Relaxed structures: Al0.8125Ga0.1875N/In0.125Ga0.875N on GaN(0001)

Each layer is strained to the substrate's lattice, and an alloy is one quasirandom cell.

A superlattice of the two layers (Al19Ga25In4N48), relaxed in r2SCAN:
96
Lattice="6.364 0 0 -3.182 5.5114 0 0 0 30.7414" pbc="T T T"
N 1.564 0.882 0.647
N 4.803 0.925 0.623
N 3.223 3.694 0.59
N -0.035 3.652 0.815
Ga 3.183 1.835 1.229
Al 0.002 1.813 1.256
Al -1.604 4.592 1.276
Ga 1.613 4.592 1.274
N -0.003 1.815 3.15
N 3.181 1.835 3.186
N -1.609 4.591 3.163
N 1.601 4.59 3.217
Al 1.585 0.912 3.733
Al 4.774 0.917 3.744
Al -0.009 3.662 3.713
Al 3.184 3.668 3.754
N 1.591 0.917 5.613
N 4.769 0.919 5.622
N -0.005 3.668 5.606
N 3.182 3.666 5.63
Al 0 1.833 6.177
Al 3.178 1.831 6.193
Al -1.591 4.592 6.177
Al 1.587 4.589 6.175
N 0.002 1.797 8.054
N 3.177 1.833 8.082
N -1.623 4.615 8.054
N 1.619 4.611 8.059
Al 1.585 0.916 8.649
Al 4.776 0.919 8.637
Al 3.183 3.676 8.629
Ga -0.004 3.67 8.657
N 1.552 0.901 10.542
N 4.812 0.943 10.521
N 3.219 3.699 10.508
N -0.035 3.655 10.602
Ga 3.183 1.846 11.125
Al -1.6 4.597 11.139
Ga 1.602 4.597 11.14
Al 0.001 1.834 11.155
N -1.602 4.595 13.028
N -0.001 1.84 13.057
N 3.182 1.851 13.066
N 1.6 4.595 13.084
Al 1.605 0.914 13.601
Al 4.758 0.92 13.612
Al -0.006 3.695 13.609
Al 3.187 3.677 13.634
N 1.688 0.876 15.468
N 4.675 0.88 15.476
N 3.184 3.671 15.533
N -0.004 3.787 15.491
In 0.002 1.833 16.213
Ga 3.18 1.833 16.193
Ga -1.598 4.613 16.168
Ga 1.596 4.612 16.161
N -1.683 4.658 18.12
N 1.682 4.657 18.115
N 3.181 1.836 18.191
N 0 1.741 18.314
Ga 3.181 3.688 18.814
Ga 1.6 0.909 18.877
Ga 4.763 0.908 18.874
In 0 3.717 18.91
N 1.597 0.905 20.849
N 4.767 0.905 20.846
N 3.182 3.675 20.8
N 0 3.673 21.023
Ga 0 1.81 21.515
Ga 3.183 1.842 21.467
Ga -1.615 4.591 21.521
Ga 1.616 4.592 21.521
N 3.184 1.85 23.422
N 0 1.827 23.485
N -1.609 4.592 23.466
N 1.612 4.593 23.466
Ga 1.613 0.917 24.075
Ga 4.753 0.917 24.079
Ga 0.002 3.69 24.068
Ga 3.183 3.665 24.112
N 1.697 0.876 26.006
N 4.671 0.875 26.012
N 0.003 3.785 26.022
N 3.183 3.664 26.075
In 0.004 1.829 26.729
Ga 3.183 1.83 26.732
Ga -1.593 4.609 26.685
Ga 1.597 4.607 26.692
N -1.68 4.656 28.637
N 1.685 4.654 28.648
N 3.181 1.834 28.727
N 0.005 1.741 28.833
Ga 3.189 3.688 29.344
Ga 1.599 0.903 29.408
Ga 4.769 0.908 29.399
In 0 3.715 29.435

A superlattice of the two layers (Al21Ga24In3N48), relaxed in r2SCAN:
96
Lattice="6.364 0 0 -3.182 5.5114 0 0 0 30.7414" pbc="T T T"
N 3.182 1.833 0.649
N -0.001 1.817 0.671
N -1.605 4.589 0.682
N 1.603 4.59 0.682
Al 1.592 0.914 1.23
Al 4.77 0.914 1.232
Al -0.001 3.665 1.213
Al 3.181 3.663 1.24
N 1.596 0.915 3.118
N 4.767 0.915 3.121
N 0 3.667 3.113
N 3.181 3.661 3.126
Al 0.001 1.829 3.682
Al 3.18 1.829 3.705
Al -1.591 4.588 3.682
Al 1.59 4.586 3.686
N 0.002 1.791 5.569
N 3.179 1.83 5.601
N -1.624 4.609 5.569
N 1.623 4.606 5.577
Al 1.587 0.91 6.17
Al 4.776 0.914 6.16
Ga -0.004 3.666 6.175
Al 3.185 3.671 6.159
N 3.22 3.693 8.05
N 1.554 0.893 8.071
N 4.812 0.935 8.051
N -0.034 3.65 8.128
Al 0.002 1.828 8.682
Ga 3.183 1.834 8.667
Al -1.594 4.593 8.682
Ga 1.598 4.592 8.683
N 0 1.833 10.582
N 3.183 1.835 10.62
N -1.592 4.591 10.582
N 1.593 4.591 10.639
Al 1.59 0.916 11.162
Al 4.775 0.922 11.172
Al -0.005 3.668 11.173
Al 3.188 3.67 11.173
N 1.597 0.921 13.049
N 4.768 0.924 13.055
N -0.003 3.672 13.075
N 3.186 3.666 13.057
Al 0.001 1.82 13.623
Al 3.182 1.836 13.64
Al -1.605 4.602 13.623
Al 1.606 4.601 13.616
N 0.001 1.734 15.496
N -1.68 4.649 15.496
N 1.681 4.648 15.492
N 3.182 1.837 15.552
Ga 1.583 0.916 16.2
Ga 4.782 0.916 16.197
In 0.001 3.675 16.245
Ga 3.182 3.686 16.191
N 1.586 0.922 18.183
N 4.778 0.922 18.182
N 3.182 3.683 18.17
N 0 3.678 18.364
Ga 3.182 1.846 18.812
Ga 0 1.822 18.881
Ga -1.613 4.606 18.866
Ga 1.613 4.606 18.867
N 3.182 1.854 20.778
N -1.608 4.601 20.821
N 1.608 4.601 20.821
N 0 1.836 20.85
Ga 1.613 0.923 21.444
Ga 4.751 0.923 21.445
Ga 0 3.699 21.435
Ga 3.182 3.673 21.471
N 1.692 0.882 23.383
N 4.671 0.882 23.384
N 3.182 3.67 23.445
N 0 3.79 23.397
In 0 1.836 24.12
Ga 3.182 1.836 24.107
Ga -1.596 4.614 24.07
Ga 1.595 4.614 24.07
N -1.684 4.656 26.033
N 1.682 4.656 26.033
N 3.182 1.837 26.11
N 0 1.743 26.231
Ga 3.181 3.688 26.741
Ga 1.6 0.908 26.797
Ga 4.763 0.908 26.797
In -0.001 3.719 26.837
N 3.181 3.671 28.74
N 1.598 0.901 28.776
N 4.764 0.901 28.775
N -0.001 3.671 28.955
Ga -0.001 1.805 29.444
Ga 3.182 1.835 29.415
Ga -1.614 4.591 29.463
Ga 1.613 4.592 29.462
